Relaxed structures: In0.1875Al0.75Ga0.0625As/GaAs0.8125Sb0.1875 on GaAs(001)

Each layer is strained to the substrate's lattice, and an alloy is one quasirandom cell.

A superlattice of the two layers (Al18As44Ga26In4Sb4), relaxed in r2SCAN:
96
Lattice="7.9917 0 0 0 7.9917 0 0 0 34.9261" pbc="T T T"
In 7.986 0.002 0.75
Ga 7.987 3.986 0.731
Al 4 0.106 0.804
Al 4 3.893 0.753
As 2.006 3.968 2.168
As 5.984 3.974 2.187
As 2.08 0.03 2.296
As 5.91 0.022 2.314
Al 2.032 5.961 3.605
Al 5.954 5.961 3.646
Al 2.01 2.034 3.683
Al 5.98 2.033 3.693
As 0.017 5.893 4.981
As 3.991 2.01 5.145
As 0.004 2.098 5.068
As 3.97 5.982 5.1
Al 3.977 4.014 6.55
Al 0.024 4.026 6.552
In 0.025 7.963 6.556
Al 3.971 7.974 6.554
As 5.987 4.102 7.919
As 2.014 4.002 8.016
As 5.892 7.89 8.034
As 2.099 0.001 8.131
Al 2.035 2.036 9.5
In 5.956 2.036 9.494
Al 2.032 5.962 9.5
Al 5.958 5.956 9.496
As 7.99 5.899 10.862
As 0.096 2.092 10.955
As 3.995 5.973 10.982
As 3.895 2.012 11.078
Ga 0.018 4.019 12.432
In 0.016 7.966 12.436
Al 3.979 7.966 12.436
Al 3.981 4.018 12.461
As 1.996 4.024 13.899
As 5.999 4.005 13.862
As 5.894 7.984 13.942
As 2.099 7.969 13.979
Al 2.02 2.017 15.318
Al 5.972 2.016 15.308
Al 5.983 5.977 15.336
Al 2.007 5.978 15.375
As 7.989 1.998 16.694
As 3.999 2.022 16.763
As 4.005 5.972 16.786
As 7.982 5.995 16.764
Ga 4 0.005 18.177
Ga 7.988 0.033 18.153
Ga 3.999 3.992 18.216
Ga 7.987 3.963 18.154
As 1.986 0.024 19.584
As 6.006 0.026 19.592
As 1.977 3.972 19.598
As 6.014 3.97 19.605
Ga 1.919 5.997 20.963
Ga 6.073 5.997 20.967
Ga 2.002 1.996 21.057
Ga 5.988 1.995 21.064
As 0.001 1.996 22.465
As 3.994 1.998 22.518
As 0.001 5.996 22.452
Sb 3.995 5.995 22.499
Ga 0.001 0.001 23.878
Ga 0.001 3.995 23.878
Ga 3.995 0.082 24.031
Ga 3.995 3.915 24.031
As 1.941 0.013 25.373
As 6.05 0.014 25.372
As 1.943 3.982 25.377
As 6.049 3.982 25.376
Ga 1.89 1.995 26.804
Ga 6.102 1.995 26.804
Ga 1.907 5.996 26.788
Ga 6.085 5.996 26.788
As 0 1.997 28.318
Sb 3.996 1.985 28.317
As 0 5.995 28.316
Sb 3.996 6.005 28.321
Ga 0.001 0.014 29.753
Ga 0.001 3.982 29.75
Ga 3.995 3.994 29.916
Ga 3.995 0 29.961
As 1.959 3.978 31.248
As 6.032 3.978 31.245
As 1.936 0.014 31.28
As 6.056 0.013 31.277
Ga 6.087 5.977 32.646
Ga 1.982 2.01 32.725
Ga 6.009 2.01 32.719
Ga 1.905 5.977 32.65
As 7.988 2.082 34.141
As 7.99 5.904 34.144
As 3.999 1.987 34.16
Sb 3.998 6.008 34.171
